Relaxed surfaces of CaHf2P3 (P-3m1)

Miller indices refer to the conventional cell with roughly a = 3.8 Å, c = 9.6 Å. A slab's termination, or an adsorbate's site, needn't be the most stable one. Unless it was free, the lattice is the bulk crystal's, which may come from another functional.

A (10-12) slab with H added as an adsorbate (6 Ca, 1 H, 12 Hf and 18 P atoms), relaxed in r2SCAN with the first 24 atoms held:
37
Lattice="7.5455 0 0 0 11.6263 0 0 0 20.6933" pbc="T T F"
P 1.886 5.748 6.191
P 5.659 5.748 6.191
Ca 0 7.955 6.239
Ca 3.773 7.955 6.239
P 1.886 10.159 6.342
P 5.659 10.159 6.342
P 1.886 2.159 6.398
P 5.659 2.159 6.398
Hf 0 4.018 6.628
Hf 3.773 4.018 6.628
Hf 0 0.317 6.652
Hf 3.773 0.317 6.652
Hf 1.886 10.118 9.033
Hf 5.659 10.118 9.033
P 0 0.304 9.097
P 3.773 0.304 9.097
P 0 3.968 9.128
P 3.773 3.968 9.128
Ca 1.886 6.117 9.097
Ca 5.659 6.117 9.097
P 0 8.266 9.066
P 3.773 8.266 9.066
Hf 1.886 2.116 9.16
Hf 5.659 2.116 9.16
Hf 0 0.292 11.54
Hf 0 8.205 11.563
Hf 3.773 8.217 11.567
Hf 3.773 0.305 11.774
P 1.863 2.097 11.812
P 5.683 2.097 11.812
P 1.874 10.064 11.771
P 5.671 10.064 11.771
Ca 0 4.295 11.971
Ca 3.773 4.274 11.97
P 1.889 6.485 12
P 5.656 6.485 12
H 3.773 0.213 13.618

A (10-12) slab with H added as an adsorbate (6 Ca, 1 H, 12 Hf and 18 P atoms), relaxed in r2SCAN with the first 24 atoms held:
37
Lattice="7.5455 0 0 0 11.6263 0 0 0 20.6933" pbc="T T F"
P 1.886 5.748 6.191
P 5.659 5.748 6.191
Ca 0 7.955 6.239
Ca 3.773 7.955 6.239
P 1.886 10.159 6.342
P 5.659 10.159 6.342
P 1.886 2.159 6.398
P 5.659 2.159 6.398
Hf 0 4.018 6.628
Hf 3.773 4.018 6.628
Hf 0 0.317 6.652
Hf 3.773 0.317 6.652
Hf 1.886 10.118 9.033
Hf 5.659 10.118 9.033
P 0 0.304 9.097
P 3.773 0.304 9.097
P 0 3.968 9.128
P 3.773 3.968 9.128
Ca 1.886 6.117 9.097
Ca 5.659 6.117 9.097
P 0 8.266 9.066
P 3.773 8.266 9.066
Hf 1.886 2.116 9.16
Hf 5.659 2.116 9.16
Hf 0.02 0.297 11.537
Hf 3.752 0.297 11.537
Hf 3.852 8.323 11.544
Hf 7.465 8.324 11.544
P 1.886 10.071 11.827
P 5.659 10.129 11.796
P 1.886 2.095 11.862
P 5.659 2.067 11.862
Ca 3.812 4.219 11.924
Ca 7.505 4.219 11.925
P 1.886 6.496 12.037
P 5.659 6.516 12.033
H 1.892 6.386 13.456

A (10-12) slab with NH2 added as an adsorbate (6 Ca, 2 H, 12 Hf, 1 N and 18 P atoms), relaxed in r2SCAN with the first 24 atoms held:
39
Lattice="7.5455 0 0 0 11.6263 0 0 0 20.6933" pbc="T T F"
P 1.886 5.748 6.191
P 5.659 5.748 6.191
Ca 0 7.955 6.239
Ca 3.773 7.955 6.239
P 1.886 10.159 6.342
P 5.659 10.159 6.342
P 1.886 2.159 6.398
P 5.659 2.159 6.398
Hf 0 4.018 6.628
Hf 3.773 4.018 6.628
Hf 0 0.317 6.652
Hf 3.773 0.317 6.652
Hf 1.886 10.118 9.033
Hf 5.659 10.118 9.033
P 0 0.304 9.097
P 3.773 0.304 9.097
P 0 3.968 9.128
P 3.773 3.968 9.128
Ca 1.886 6.117 9.097
Ca 5.659 6.117 9.097
P 0 8.266 9.066
P 3.773 8.266 9.066
Hf 1.886 2.116 9.16
Hf 5.659 2.116 9.16
Hf 3.77 0.294 11.524
Hf 3.773 8.202 11.563
Hf 7.543 8.227 11.558
P 5.645 10.06 11.745
P 1.915 2.111 11.794
P 5.638 2.102 11.827
P 1.894 10.065 11.778
Ca 0.003 4.286 11.939
Hf 7.542 0.307 11.997
Ca 3.773 4.302 11.969
P 1.885 6.489 12.006
P 5.661 6.488 12.008
N 7.526 0.227 14.012
H 7.15 0.94 14.621
H 0.328 11.088 14.574

A (10-12) slab with NH2 added as an adsorbate (6 Ca, 2 H, 12 Hf, 1 N and 18 P atoms), relaxed in r2SCAN with the first 24 atoms held:
39
Lattice="7.5455 0 0 0 11.6263 0 0 0 20.6933" pbc="T T F"
P 1.886 5.748 6.191
P 5.659 5.748 6.191
Ca 0 7.955 6.239
Ca 3.773 7.955 6.239
P 1.886 10.159 6.342
P 5.659 10.159 6.342
P 1.886 2.159 6.398
P 5.659 2.159 6.398
Hf 0 4.018 6.628
Hf 3.773 4.018 6.628
Hf 0 0.317 6.652
Hf 3.773 0.317 6.652
Hf 1.886 10.118 9.033
Hf 5.659 10.118 9.033
P 0 0.304 9.097
P 3.773 0.304 9.097
P 0 3.968 9.128
P 3.773 3.968 9.128
Ca 1.886 6.117 9.097
Ca 5.659 6.117 9.097
P 0 8.266 9.066
P 3.773 8.266 9.066
Hf 1.886 2.116 9.16
Hf 5.659 2.116 9.16
Hf 3.773 0.339 11.53
Hf 3.773 8.153 11.55
P 2.05 10.064 11.603
P 5.495 10.064 11.603
Hf 0 0.121 11.711
Hf 0 8.326 11.733
P 1.848 2.043 11.86
P 5.698 2.043 11.859
Ca 0 4.268 11.958
Ca 3.773 4.269 11.957
P 1.855 6.493 12.042
P 5.691 6.493 12.042
N 7.545 10.118 13.372
H 0.821 10.098 13.972
H 6.723 10.096 13.972

A (10-12) slab (6 Ca, 12 Hf and 18 P atoms), relaxed in r2SCAN with the first 24 atoms held:
36
Lattice="7.5455 0 0 0 11.6263 0 0 0 20.6933" pbc="T T F"
P 1.886 5.748 6.191
P 5.659 5.748 6.191
Ca 0 7.955 6.239
Ca 3.773 7.955 6.239
P 1.886 10.159 6.342
P 5.659 10.159 6.342
P 1.886 2.159 6.398
P 5.659 2.159 6.398
Hf 0 4.018 6.628
Hf 3.773 4.018 6.628
Hf 0 0.317 6.652
Hf 3.773 0.317 6.652
Hf 1.886 10.118 9.033
Hf 5.659 10.118 9.033
P 0 0.304 9.097
P 3.773 0.304 9.097
P 0 3.968 9.128
P 3.773 3.968 9.128
Ca 1.886 6.117 9.097
Ca 5.659 6.117 9.097
P 0 8.266 9.066
P 3.773 8.266 9.066
Hf 1.886 2.116 9.16
Hf 5.659 2.116 9.16
Hf 0 0.29 11.541
Hf 3.773 0.29 11.541
Hf 0 8.214 11.566
Hf 3.773 8.213 11.567
P 1.886 10.072 11.798
P 5.659 10.072 11.798
P 1.886 2.073 11.853
P 5.659 2.072 11.853
Ca 0 4.275 11.955
Ca 3.773 4.276 11.955
P 1.886 6.483 12.003
P 5.659 6.483 12.003
